Relaxed surfaces of Al3TiN4 (Pm-3m)

Miller indices refer to the conventional cell with roughly a = 4.1 Å. A slab's termination, or an adsorbate's site, needn't be the most stable one. Unless it was free, the lattice is the bulk crystal's, which may come from another functional.

A (100) slab (9 Al, 12 N and 3 Ti atoms), relaxed in PBEsol with the first 8 atoms held:
24
Lattice="4.1047 0 0 0 4.1047 0 0 0 24.9618" pbc="T T F"
N 0 0 11.455
Al 2.052 0 11.455
Al 0 2.052 11.455
N 2.052 2.052 11.455
Ti 0 0 13.507
N 2.052 0 13.507
N 0 2.052 13.507
Al 2.052 2.052 13.507
N 0 0 7.23
Al 2.052 0 7.39
Al 0 2.052 7.39
N 2.052 2.052 7.377
Ti 0 0 9.423
N 2.052 0 9.41
N 0 2.052 9.41
Al 2.052 2.052 9.388
Al 2.052 0 15.544
Al 0 2.052 15.544
N 2.052 2.052 15.534
N 0 0 15.58
Al 2.052 2.052 17.52
Ti 0 0 17.566
N 2.052 0 17.616
N 0 2.052 17.616
